Relaxed structures from a DFT study of Li on Zn's site next to Sn on In's site in InGaZnO4 (P2/m)

They can include metastable forms and reference structures, such as a clean host or a free molecule. Learned potentials proposed many of the starting structures, and made any amorphous part.

A periodic cell (Ga24In23LiO96SnZn23, charge +2, net moment 2 μB), relaxed in HSE06:
168
Lattice="-9.4983 3.2922 -8.6329 -2.0037 -9.8765 8.6329 -7.7547 6.5843 8.6329" pbc="T T T"
O -11.434 4.904 -5.452
O -8.621 3.281 -5.338
In -7.628 1.655 -4.308
In -10.502 -0.018 -4.231
In -10.487 3.309 -4.243
O -6.641 0 -3.326
O -12.413 3.309 -3.288
O -9.545 -1.665 -3.18
O -9.538 1.65 -3.165
Zn -12.446 -0.015 -1.296
Zn -6.709 0.008 -1.343
Ga -3.812 1.644 -1.256
Zn -12.425 3.275 -1.303
Zn -6.69 3.298 -1.34
Zn -12.424 6.586 -1.338
Ga -9.553 -1.641 -1.231
Ga -9.548 1.648 -1.222
Ga -9.542 4.95 -1.239
Ga -15.248 8.322 -1.247
O -10.463 0 -1.052
O -10.47 -3.278 -1.023
O -4.735 -0.005 -1.04
O -10.454 3.303 -1.044
O -7.711 -1.633 -0.921
O -13.464 1.64 -0.919
O -7.698 1.652 -0.912
O -13.441 4.928 -0.922
O -3.673 -1.65 0.831
O -15.336 4.999 0.848
O -15.32 8.185 0.841
O -9.542 -4.943 0.943
O -9.544 -1.633 0.95
O -9.551 1.646 0.909
O -3.794 1.633 0.928
O -9.548 4.939 0.948
O -1.066 -0.058 0.962
O -12.542 6.591 1.032
O -12.545 -3.31 1.055
O -6.784 -3.272 1.056
O -12.532 -0.007 1.062
O -6.784 0.005 1.087
O -12.548 3.295 1.062
O -6.799 3.282 1.097
Ga -7.697 -4.926 1.244
Ga -13.455 -1.66 1.241
Ga -7.709 1.643 1.22
Ga -13.461 4.954 1.216
Zn -10.564 -6.586 1.313
Zn -10.564 -3.292 1.315
Zn -4.802 -3.272 1.324
Ga -7.704 -1.636 1.26
Zn -10.562 0.006 1.323
Zn -4.794 -0.016 1.309
Ga -13.448 1.637 1.25
Zn -10.564 3.294 1.298
Zn -16.356 6.597 1.407
Ga -1.922 -1.649 1.459
O -7.696 -4.93 3.189
O -13.439 -1.643 3.195
O -7.716 -1.63 3.219
O -13.435 1.638 3.204
O -7.81 1.634 3.215
O -13.472 4.936 3.16
O -7.71 4.934 3.21
O -13.481 8.238 3.16
O -10.6 -3.274 3.308
O -4.844 -3.254 3.309
O -1.951 -1.64 3.301
O -4.849 -0.015 3.308
O -10.551 0.098 3.342
O -10.561 3.207 3.321
O -16.34 3.303 3.3
O -4.868 3.28 3.323
O -16.374 6.589 3.341
O -10.601 6.57 3.306
In -6.755 -6.58 4.309
In -9.624 -4.933 4.291
In -3.873 -4.933 4.285
In -12.499 -3.294 4.3
In -6.751 -3.297 4.319
In -15.372 -1.653 4.312
In -9.628 -1.649 4.332
In -12.505 -0.003 4.324
In -6.753 -0.009 4.308
In -15.387 1.645 4.316
In -3.866 1.641 4.293
In -12.518 3.291 4.283
In -6.769 3.292 4.295
In -15.381 4.934 4.335
In -9.622 4.931 4.308
In -12.515 6.595 4.269
In -3.899 -1.645 4.399
Sn -9.622 1.659 4.352
O -8.657 -6.577 5.308
O -2.897 -6.578 5.303
O -14.4 -3.301 5.308
O -8.652 -3.288 5.324
O -2.919 -3.309 5.349
O -14.402 0.004 5.32
O -8.691 0.085 5.323
O -8.686 3.215 5.319
O -14.392 3.287 5.317
O -5.818 -8.242 5.431
O -11.538 -4.923 5.445
O -5.797 -4.938 5.436
O -11.544 -1.628 5.426
O -5.828 1.645 5.446
O -17.312 1.659 5.433
O -11.449 1.66 5.428
O -11.57 4.925 5.402
O -5.828 -1.64 5.46
Zn -2.947 -6.572 7.29
Zn -8.695 -3.298 7.314
Zn -14.42 0.031 7.312
Zn -8.711 0.025 7.347
Li -8.753 3.202 7.3
Zn -14.464 3.299 7.308
Ga -11.651 4.929 7.339
Zn -8.666 6.642 7.312
Ga -5.806 -4.95 7.383
Ga -5.81 -1.679 7.412
Ga -11.544 -1.633 7.389
Ga -5.76 1.547 7.369
Ga -17.301 1.685 7.376
Ga -11.522 1.653 7.421
O -9.74 4.912 7.402
O -6.674 3.285 7.478
O -6.722 -6.591 7.591
O -12.454 -3.282 7.584
O -6.718 -3.313 7.604
O -18.209 0.042 7.59
O -12.449 0.02 7.559
O -6.724 -0.034 7.593
O -12.486 3.279 7.572
O -3.972 -8.221 7.697
O -9.708 -4.947 7.727
O -3.97 -4.947 7.727
O -15.43 -1.628 7.695
O -9.702 -1.644 7.692
O -15.468 1.66 7.706
O -9.71 1.647 7.759
O -11.546 -1.631 9.548
O -5.8 -4.949 9.584
O -5.794 -1.648 9.58
O -11.562 1.667 9.576
O -8.79 3.372 9.618
O -8.8 -3.293 9.692
O -14.549 0.008 9.666
O -8.791 0.002 9.698
Ga -9.698 1.676 9.817
Ga -3.958 -8.242 9.866
Ga -9.706 -4.94 9.877
Zn -12.56 -3.278 9.944
Ga -15.453 -1.642 9.852
Ga -9.705 -1.643 9.878
Zn -6.819 0.003 9.95
Zn -6.817 -6.593 9.953
Zn -6.819 -3.304 9.964
Zn -12.566 0.01 9.958
O -9.717 -1.653 11.828
O -9.688 1.689 11.796
O -12.614 -0.003 11.942
O -6.865 -3.308 11.963
In -8.764 -3.284 12.95
In -11.639 -1.645 12.949
In -8.762 0.01 12.907
O -10.666 -3.309 13.966
O -7.835 -4.963 14.104

A periodic cell (Ga24In23LiO96SnZn23, charge +1, net moment 1 μB), relaxed in HSE06:
168
Lattice="-9.4983 3.2922 -8.6329 -2.0037 -9.8765 8.6329 -7.7547 6.5843 8.6329" pbc="T T T"
O -11.453 4.944 -5.44
O -8.585 3.276 -5.333
In -10.515 0 -4.335
In -7.623 1.648 -4.284
In -10.5 3.285 -4.343
O -6.63 -0.002 -3.3
O -12.4 3.292 -3.321
O -9.56 -1.643 -3.192
O -9.554 1.645 -3.196
Zn -12.44 -0.005 -1.328
Zn -6.686 0.006 -1.303
Ga -9.548 1.645 -1.252
Ga -3.799 1.632 -1.254
Zn -12.419 3.264 -1.341
Zn -6.687 3.291 -1.331
Ga -9.55 4.935 -1.261
Zn -12.429 6.583 -1.332
Ga -15.257 8.326 -1.254
Ga -9.555 -1.633 -1.243
O -4.706 -0.01 -1.068
O -10.466 -3.276 -1.039
O -10.462 0.01 -1.036
O -10.456 3.288 -1.041
O -7.713 -1.636 -0.932
O -13.458 1.643 -0.914
O -7.71 1.656 -0.923
O -13.422 4.917 -0.918
O -15.32 8.185 0.846
O -9.543 -4.943 0.925
O -9.542 -1.64 0.938
O -3.792 1.639 0.93
O -9.554 4.936 0.913
O -15.307 4.984 0.865
O -12.544 -3.297 1.037
O -6.795 -3.286 1.037
O -3.81 -1.644 0.954
O -1.03 0.012 1.049
O -9.544 1.654 0.952
O -12.538 -0.006 1.055
O -6.793 0.011 1.055
O -12.54 3.29 1.078
O -6.8 3.3 1.089
O -12.535 6.586 1.05
Ga -7.703 -4.932 1.243
Ga -13.451 -1.651 1.241
Ga -1.942 -1.658 1.191
Ga -13.449 1.637 1.248
Ga -13.443 4.941 1.244
Zn -10.565 -6.582 1.32
Zn -10.563 -3.29 1.318
Zn -4.818 -3.289 1.339
Ga -7.703 -1.64 1.252
Zn -10.56 0.003 1.335
Zn -4.813 0.002 1.343
Ga -7.708 1.651 1.263
Zn -10.561 3.295 1.31
Zn -16.342 6.583 1.409
O -7.701 -4.936 3.187
O -13.45 -1.649 3.192
O -7.699 -1.642 3.199
O -1.95 -1.644 3.173
O -13.443 1.65 3.199
O -7.711 1.652 3.224
O -13.454 4.941 3.193
O -7.81 4.949 3.217
O -13.466 8.22 3.171
O -10.603 -3.289 3.308
O -4.862 -3.292 3.322
O -10.592 0.026 3.327
O -4.87 0.019 3.335
O -16.34 3.304 3.305
O -4.876 3.295 3.326
O -10.558 3.377 3.335
O -10.555 6.487 3.331
O -16.336 6.583 3.345
In -6.755 -6.582 4.301
In -9.627 -4.938 4.302
In -3.874 -4.942 4.302
In -12.499 -3.293 4.314
In -6.753 -3.295 4.325
In -15.37 -1.648 4.306
In -9.627 -1.642 4.313
In -3.873 -1.647 4.303
In -12.499 0 4.315
In -6.76 -0.009 4.335
In -15.379 1.648 4.312
In -3.874 1.65 4.318
In -12.508 3.289 4.316
In -6.773 3.292 4.309
In -12.51 6.584 4.306
In -9.62 1.654 4.37
In -15.383 4.935 4.36
Sn -9.622 4.924 4.352
O -8.645 -6.581 5.316
O -2.902 -6.595 5.316
O -14.408 -3.291 5.32
O -8.656 -3.293 5.318
O -2.905 -3.294 5.318
O -14.406 0.002 5.314
O -8.649 0 5.342
O -14.394 3.293 5.327
O -8.683 3.381 5.332
O -5.803 -8.25 5.413
O -5.804 -4.95 5.439
O -11.553 -4.948 5.431
O -11.552 -1.644 5.439
O -17.315 1.655 5.43
O -11.548 1.665 5.432
O -11.455 4.941 5.421
O -5.8 -1.649 5.452
O -5.827 1.67 5.485
Zn -2.948 -6.585 7.308
Zn -8.697 -3.293 7.299
Zn -14.421 0.025 7.303
Zn -8.714 0.02 7.332
Zn -14.438 3.303 7.326
Li -8.815 3.299 7.334
Zn -8.716 6.55 7.348
Ga -5.805 -4.955 7.383
Ga -5.801 -1.678 7.392
Ga -11.551 -1.641 7.382
Ga -5.751 1.549 7.402
Ga -17.305 1.679 7.382
Ga -11.534 1.66 7.398
Ga -11.53 4.937 7.427
O -6.67 3.292 7.5
O -6.716 -6.601 7.585
O -12.459 -3.291 7.582
O -6.72 -3.311 7.599
O -18.225 0.037 7.566
O -12.454 0.007 7.586
O -6.714 -0.037 7.61
O -12.459 3.306 7.561
O -3.964 -8.237 7.678
O -9.711 -4.943 7.711
O -3.966 -4.938 7.706
O -9.714 -1.656 7.721
O -15.437 -1.633 7.697
O -9.718 1.644 7.733
O -15.466 1.654 7.694
O -9.719 4.936 7.756
O -5.797 -4.951 9.572
O -11.556 -1.651 9.581
O -5.794 -1.655 9.582
O -11.563 1.659 9.573
O -8.802 -3.306 9.712
O -14.557 0.001 9.675
O -8.792 -0.017 9.699
O -8.759 3.288 9.702
Ga -9.7 1.654 9.814
Ga -3.954 -8.23 9.88
Ga -9.723 -4.938 9.853
Zn -12.559 -3.298 9.938
Ga -9.711 -1.654 9.878
Ga -15.457 -1.648 9.862
Zn -12.567 0.009 9.946
Zn -6.815 -6.593 9.959
Zn -6.816 -3.305 9.955
Zn -6.818 -0.006 9.951
O -9.722 -1.666 11.842
O -9.709 1.644 11.806
O -12.612 -0.017 11.938
O -6.871 -3.306 11.954
In -8.761 0.014 12.924
In -8.759 -3.281 12.954
In -11.635 -1.643 12.951
O -10.702 -3.371 13.951
O -7.834 -4.946 14.088

A periodic cell (Ga24In23LiO96SnZn23), relaxed in HSE06:
168
Lattice="-9.4983 3.2922 -8.6329 -2.0037 -9.8765 8.6329 -7.7547 6.5843 8.6329" pbc="T T T"
O -11.458 4.948 -5.44
O -8.597 3.298 -5.319
In -10.505 -0.003 -4.393
In -7.625 1.64 -4.332
In -10.506 3.287 -4.332
O -6.64 -0.004 -3.313
O -12.402 3.296 -3.311
O -9.556 -1.638 -3.205
O -9.553 1.637 -3.212
Ga -9.553 -1.64 -1.263
Zn -12.437 0 -1.341
Zn -6.69 0.003 -1.321
Ga -9.55 1.643 -1.275
Zn -12.445 3.292 -1.329
Zn -6.691 3.287 -1.334
Ga -9.554 4.938 -1.257
Zn -12.448 6.585 -1.326
Ga -3.796 1.63 -1.246
Ga -15.319 8.209 -1.232
O -4.707 -0.016 -1.073
O -10.459 -3.287 -1.046
O -10.459 0.005 -1.033
O -10.46 3.285 -1.05
O -7.715 -1.639 -0.929
O -13.457 1.644 -0.922
O -7.715 1.65 -0.929
O -13.456 4.936 -0.913
O -9.543 -4.937 0.922
O -9.544 -1.643 0.941
O -3.817 -1.648 0.945
O -3.794 1.64 0.923
O -9.553 4.937 0.908
O -15.288 8.245 0.944
O -12.545 -3.296 1.035
O -6.795 -3.286 1.038
O -9.543 1.654 0.954
O -15.28 4.924 0.959
O -12.54 -0.004 1.052
O -6.795 0.012 1.052
O -1.033 0.011 1.059
O -12.531 3.286 1.063
O -6.8 3.299 1.068
O -12.531 6.586 1.065
Ga -7.701 -4.935 1.24
Ga -1.946 -1.662 1.192
Ga -13.452 -1.648 1.239
Ga -7.704 -1.64 1.246
Ga -13.448 1.641 1.241
Ga -13.443 4.935 1.246
Zn -10.562 -6.582 1.328
Zn -10.561 -3.289 1.318
Zn -4.819 -3.292 1.341
Zn -10.559 0.004 1.323
Zn -4.815 -0.002 1.338
Ga -7.708 1.652 1.268
Zn -10.56 3.292 1.305
Zn -16.329 6.583 1.259
O -7.7 -4.936 3.188
O -13.454 -1.646 3.188
O -7.698 -1.641 3.196
O -1.965 -1.627 3.179
O -13.443 1.652 3.194
O -7.707 1.658 3.223
O -13.423 4.936 3.208
O -7.808 4.943 3.214
O -13.431 8.223 3.191
O -10.605 -3.288 3.309
O -4.861 -3.296 3.324
O -10.596 0.025 3.32
O -4.861 0.004 3.323
O -16.353 3.282 3.317
O -4.877 3.296 3.322
O -10.566 3.377 3.326
O -10.548 6.487 3.332
O -16.334 6.583 3.292
In -6.753 -6.584 4.313
In -9.629 -4.937 4.312
In -3.871 -4.945 4.309
In -12.505 -3.292 4.314
In -6.753 -3.293 4.324
In -15.381 -1.647 4.313
In -9.626 -1.639 4.309
In -3.872 -1.647 4.311
In -12.501 0.001 4.312
In -6.752 -0.004 4.336
In -15.38 1.646 4.321
In -3.884 1.648 4.322
In -12.507 3.288 4.324
In -15.384 4.942 4.306
Sn -9.619 4.92 4.345
In -12.504 6.582 4.318
In -9.619 1.655 4.358
In -6.764 3.286 4.371
O -8.651 -6.59 5.313
O -2.904 -6.602 5.328
O -14.407 -3.289 5.32
O -8.656 -3.291 5.318
O -2.89 -3.296 5.308
O -14.403 0.001 5.316
O -8.652 0 5.336
O -14.401 3.301 5.32
O -8.701 3.375 5.317
O -5.793 -8.252 5.425
O -11.558 -4.939 5.437
O -5.804 -4.947 5.442
O -11.552 -1.644 5.434
O -17.318 1.643 5.441
O -11.547 1.66 5.429
O -11.446 4.939 5.427
O -5.802 -1.65 5.451
O -5.807 1.644 5.455
Zn -2.944 -6.591 7.318
Zn -8.697 -3.288 7.303
Zn -14.443 0 7.31
Zn -8.703 0.029 7.332
Zn -14.442 3.299 7.316
Li -8.701 3.296 7.333
Ga -5.806 -4.946 7.388
Ga -11.553 -1.639 7.379
Ga -5.806 -1.644 7.397
Ga -17.309 1.643 7.393
Ga -11.531 1.657 7.397
Ga -5.814 1.664 7.41
Ga -11.519 4.929 7.43
Zn -8.701 6.536 7.354
O -6.714 -6.599 7.579
O -12.465 -3.287 7.584
O -6.719 -3.297 7.596
O -18.22 -0.003 7.572
O -12.46 0.004 7.579
O -6.712 0.001 7.603
O -12.461 3.301 7.553
O -6.702 3.289 7.609
O -3.958 -8.246 7.686
O -9.712 -4.941 7.702
O -3.963 -4.936 7.703
O -9.716 -1.651 7.716
O -15.467 -1.646 7.704
O -15.464 1.649 7.695
O -9.716 1.646 7.739
O -9.709 4.926 7.764
O -5.798 -4.951 9.561
O -11.554 -1.652 9.586
O -5.792 -1.657 9.568
O -11.571 1.654 9.571
O -8.804 -3.307 9.706
O -14.544 0.004 9.674
O -8.795 -0.021 9.703
Ga -9.705 1.651 9.814
O -8.796 3.284 9.771
Ga -3.954 -8.235 9.882
Ga -9.722 -4.941 9.861
Zn -12.563 -3.297 9.939
Ga -9.71 -1.654 9.884
Ga -15.454 -1.642 9.871
Zn -6.818 -6.593 9.966
Zn -6.815 -3.301 9.951
Zn -12.565 0.006 9.953
Zn -6.816 -0.006 9.956
O -9.72 -1.675 11.849
O -9.723 1.618 11.814
O -6.864 -3.297 11.944
O -12.609 -0.02 11.948
In -8.761 0.005 12.94
In -8.751 -3.292 12.961
In -11.631 -1.65 12.958
O -10.701 -3.378 13.953
O -7.819 -4.933 14.066

A periodic cell (Ga24In23LiO96SnZn23, charge +2, net moment 2 μB), relaxed in DD-r2SCAN (24.7% exact exchange):
168
Lattice="-9.4467 3.2725 -8.5453 -1.9887 -9.8174 8.5453 -7.7065 6.545 8.5453" pbc="T T T"
O -11.368 4.871 -5.401
O -8.574 3.258 -5.287
In -7.586 1.644 -4.257
In -10.444 -0.018 -4.179
In -10.428 3.288 -4.197
O -6.602 0 -3.284
O -12.344 3.29 -3.249
O -9.492 -1.66 -3.14
O -9.485 1.641 -3.125
Zn -12.373 -0.016 -1.272
Zn -6.669 0.007 -1.316
Zn -12.353 3.255 -1.28
Zn -6.65 3.278 -1.316
Zn -12.352 6.546 -1.318
Ga -9.501 -1.633 -1.208
Ga -9.495 1.639 -1.2
Ga -3.793 1.633 -1.238
Ga -9.49 4.921 -1.22
Ga -15.162 8.276 -1.235
O -10.411 -3.26 -1.006
O -10.403 0 -1.038
O -4.706 -0.007 -1.026
O -10.394 3.284 -1.029
O -7.668 -1.625 -0.91
O -13.388 1.629 -0.912
O -7.656 1.641 -0.903
O -13.366 4.899 -0.917
O -3.645 -1.643 0.816
O -15.248 4.973 0.833
O -15.233 8.129 0.827
O -9.485 -4.916 0.936
O -9.488 -1.624 0.941
O -1.061 -0.063 0.944
O -9.495 1.636 0.902
O -3.77 1.619 0.919
O -9.493 4.91 0.939
O -12.473 -3.292 1.042
O -6.744 -3.254 1.041
O -12.46 -0.008 1.047
O -12.478 3.276 1.047
O -12.472 6.55 1.017
O -6.743 0.004 1.071
O -6.76 3.262 1.082
Ga -7.65 -4.898 1.226
Ga -13.375 -1.652 1.223
Ga -7.657 -1.628 1.241
Ga -13.37 1.627 1.232
Ga -7.663 1.632 1.204
Ga -13.386 4.924 1.199
Zn -10.504 -6.551 1.292
Zn -10.505 -3.275 1.294
Zn -4.773 -3.252 1.302
Zn -10.503 0.006 1.305
Zn -4.765 -0.022 1.288
Zn -10.506 3.275 1.278
Ga -1.908 -1.643 1.442
Zn -16.263 6.555 1.399
O -13.396 4.906 3.126
O -13.406 8.188 3.125
O -7.649 -4.902 3.153
O -13.36 -1.634 3.159
O -7.67 -1.622 3.182
O -13.356 1.628 3.168
O -7.765 1.623 3.178
O -7.664 4.905 3.171
O -10.538 -3.255 3.271
O -4.814 -3.234 3.271
O -1.938 -1.632 3.269
O -4.819 -0.019 3.27
O -10.488 0.098 3.306
O -10.499 3.185 3.284
O -16.243 3.285 3.264
O -4.838 3.259 3.282
O -16.279 6.548 3.315
O -10.541 6.531 3.267
In -9.567 -4.904 4.245
In -3.85 -4.905 4.239
In -3.843 1.63 4.248
In -12.444 3.271 4.239
In -6.728 3.272 4.244
In -12.442 6.555 4.226
In -6.715 -6.543 4.264
In -12.425 -3.275 4.256
In -6.71 -3.279 4.274
In -15.283 -1.643 4.266
In -9.57 -1.64 4.288
In -12.432 -0.003 4.28
In -6.712 -0.01 4.262
In -15.296 1.635 4.27
Sn -9.565 1.65 4.309
In -15.29 4.903 4.299
In -9.565 4.901 4.259
In -3.875 -1.637 4.358
O -8.605 -6.536 5.26
O -2.878 -6.539 5.252
O -14.315 -3.282 5.256
O -8.601 -3.27 5.273
O -2.903 -3.292 5.301
O -14.318 0.003 5.269
O -8.639 0.084 5.27
O -8.633 3.196 5.266
O -14.306 3.265 5.268
O -11.5 4.894 5.349
O -5.784 -8.194 5.378
O -11.469 -4.893 5.393
O -5.762 -4.91 5.384
O -11.476 -1.62 5.374
O -5.795 -1.632 5.407
O -17.21 1.649 5.38
O -11.382 1.65 5.374
O -5.795 1.635 5.391
Zn -2.926 -6.534 7.222
Zn -8.641 -3.279 7.247
Zn -14.332 0.03 7.245
Li -8.699 3.18 7.233
Zn -14.376 3.278 7.243
Zn -8.608 6.606 7.244
Ga -5.771 -4.922 7.314
Ga -5.776 -1.672 7.343
Ga -11.477 -1.623 7.319
Zn -8.655 0.023 7.276
Ga -5.725 1.533 7.298
Ga -11.455 1.643 7.348
Ga -17.199 1.676 7.306
Ga -11.583 4.897 7.27
O -9.677 4.88 7.32
O -6.641 3.266 7.392
O -6.681 -6.553 7.519
O -12.38 -3.262 7.51
O -6.676 -3.295 7.53
O -18.099 0.042 7.515
O -12.374 0.02 7.486
O -6.683 -0.037 7.517
O -12.411 3.258 7.498
O -3.948 -8.172 7.617
O -9.651 -4.917 7.649
O -3.946 -4.92 7.649
O -15.34 -1.62 7.612
O -9.644 -1.634 7.612
O -15.378 1.649 7.628
O -9.652 1.635 7.674
O -5.762 -4.92 9.488
O -11.474 -1.621 9.45
O -5.756 -1.638 9.483
O -11.487 1.656 9.481
O -8.732 3.352 9.514
O -8.746 -3.272 9.588
O -14.463 0.005 9.563
O -8.736 0.004 9.596
Ga -15.362 -1.634 9.747
Ga -9.633 1.667 9.715
Ga -3.929 -8.196 9.76
Zn -6.775 -6.556 9.841
Ga -9.645 -4.909 9.769
Zn -12.487 -3.258 9.833
Ga -9.643 -1.632 9.771
Zn -12.491 0.01 9.846
Zn -6.776 0.005 9.841
Zn -6.778 -3.284 9.854
O -9.656 -1.643 11.703
O -9.625 1.681 11.674
O -6.82 -3.287 11.835
O -12.537 -0.004 11.815
In -8.708 -3.264 12.816
In -11.567 -1.636 12.817
In -8.706 0.01 12.774
O -10.599 -3.29 13.825
O -7.785 -4.933 13.958

A periodic cell (Ga24In23LiO96SnZn23, charge +1, net moment 1 μB), relaxed in DD-r2SCAN (24.7% exact exchange):
168
Lattice="-9.4467 3.2725 -8.5453 -1.9887 -9.8174 8.5453 -7.7065 6.545 8.5453" pbc="T T T"
O -11.389 4.913 -5.387
O -8.538 3.254 -5.279
In -10.458 0 -4.283
In -10.443 3.265 -4.297
In -7.582 1.639 -4.229
O -6.592 -0.002 -3.256
O -12.332 3.271 -3.283
O -9.511 -1.635 -3.152
O -9.504 1.637 -3.154
Zn -12.369 -0.005 -1.304
Zn -6.647 0.005 -1.275
Zn -12.348 3.245 -1.319
Zn -6.649 3.273 -1.305
Zn -12.358 6.543 -1.311
Ga -9.505 -1.624 -1.22
Ga -9.498 1.637 -1.227
Ga -3.78 1.622 -1.234
Ga -9.5 4.907 -1.24
Ga -15.172 8.28 -1.238
O -10.408 -3.257 -1.021
O -10.405 0.009 -1.019
O -4.679 -0.012 -1.05
O -10.4 3.27 -1.024
O -7.673 -1.628 -0.923
O -13.384 1.634 -0.904
O -7.669 1.646 -0.911
O -13.349 4.888 -0.912
O -15.234 8.131 0.833
O -9.488 -4.916 0.919
O -9.487 -1.631 0.931
O -3.784 -1.636 0.947
O -9.49 1.645 0.942
O -3.768 1.628 0.921
O -9.5 4.908 0.906
O -15.221 4.961 0.852
O -12.473 -3.278 1.024
O -6.757 -3.268 1.023
O -12.468 -0.006 1.041
O -6.755 0.01 1.039
O -1.023 0.01 1.036
O -12.466 6.546 1.037
O -12.471 3.272 1.065
O -6.762 3.282 1.075
Ga -7.658 -4.904 1.225
Ga -1.927 -1.65 1.176
Ga -13.373 -1.642 1.223
Ga -7.657 -1.631 1.234
Ga -13.371 1.628 1.229
Ga -7.663 1.641 1.243
Ga -13.369 4.912 1.226
Zn -10.504 -6.547 1.301
Zn -10.505 -3.272 1.297
Zn -4.792 -3.27 1.316
Zn -10.502 0.003 1.314
Zn -4.786 0 1.319
Zn -10.505 3.276 1.292
Zn -16.248 6.544 1.404
O -1.937 -1.636 3.14
O -13.391 8.17 3.138
O -7.656 -4.907 3.153
O -13.372 -1.639 3.158
O -7.654 -1.634 3.163
O -13.365 1.64 3.163
O -7.668 1.641 3.186
O -13.38 4.911 3.16
O -7.766 4.92 3.181
O -10.543 -3.27 3.271
O -4.835 -3.274 3.284
O -10.531 0.027 3.291
O -4.841 0.018 3.295
O -16.244 3.288 3.27
O -4.846 3.275 3.286
O -10.496 3.357 3.3
O -10.494 6.447 3.295
O -16.241 6.543 3.321
In -6.716 -6.543 4.258
In -9.572 -4.908 4.26
In -3.852 -4.913 4.259
In -12.427 -3.274 4.271
In -6.714 -3.276 4.283
In -15.282 -1.638 4.262
In -9.571 -1.632 4.269
In -3.851 -1.638 4.257
In -12.427 -0.001 4.273
In -6.719 -0.009 4.289
In -15.29 1.639 4.268
In -9.564 1.644 4.33
In -3.852 1.64 4.272
In -12.436 3.269 4.272
In -6.733 3.272 4.258
In -15.294 4.905 4.326
Sn -9.567 4.895 4.31
In -12.438 6.545 4.263
O -2.885 -6.555 5.265
O -8.594 -6.539 5.27
O -14.325 -3.272 5.269
O -8.606 -3.273 5.269
O -2.89 -3.274 5.27
O -14.323 0.001 5.264
O -8.597 -0.002 5.29
O -14.31 3.271 5.279
O -8.63 3.361 5.28
O -5.77 -8.201 5.363
O -11.486 -4.918 5.38
O -5.77 -4.922 5.388
O -11.485 -1.634 5.387
O -5.766 -1.64 5.399
O -17.215 1.646 5.378
O -11.483 1.655 5.381
O -5.793 1.66 5.428
O -11.389 4.911 5.37
Zn -2.928 -6.546 7.242
Zn -8.644 -3.273 7.235
Zn -14.335 0.025 7.237
Ga -5.771 -4.926 7.316
Ga -5.768 -1.67 7.323
Ga -11.485 -1.631 7.315
Zn -8.659 0.018 7.265
Ga -5.718 1.536 7.328
Ga -17.206 1.67 7.313
Ga -11.468 1.651 7.328
Zn -14.352 3.282 7.262
Li -8.763 3.278 7.265
Zn -8.661 6.512 7.279
O -6.64 3.272 7.413
Ga -11.462 4.906 7.356
O -6.675 -6.563 7.515
O -12.387 -3.27 7.509
O -6.68 -3.292 7.526
O -18.118 0.038 7.491
O -12.381 0.008 7.514
O -6.674 -0.039 7.535
O -12.386 3.286 7.49
O -3.94 -8.189 7.6
O -9.656 -4.912 7.633
O -3.943 -4.909 7.628
O -15.349 -1.624 7.616
O -9.658 -1.646 7.644
O -15.377 1.642 7.616
O -9.661 1.633 7.65
O -9.661 4.907 7.673
O -5.76 -4.921 9.475
O -11.486 -1.641 9.485
O -5.758 -1.644 9.486
O -11.49 1.649 9.477
O -8.75 -3.285 9.61
O -14.472 -0.001 9.574
O -8.739 -0.015 9.599
O -8.701 3.268 9.6
Ga -9.664 -4.908 9.749
Ga -9.637 1.646 9.713
Ga -3.926 -8.183 9.774
Zn -6.774 -6.555 9.847
Zn -12.488 -3.277 9.832
Zn -6.777 -3.284 9.847
Ga -15.367 -1.639 9.758
Ga -9.651 -1.643 9.773
Zn -12.494 0.009 9.837
Zn -6.777 -0.002 9.843
O -9.662 -1.656 11.719
O -9.648 1.636 11.685
O -6.829 -3.285 11.829
O -12.537 -0.018 11.814
In -8.705 -3.262 12.823
In -11.565 -1.634 12.82
In -8.706 0.013 12.792
O -10.636 -3.351 13.812
O -7.786 -4.918 13.946
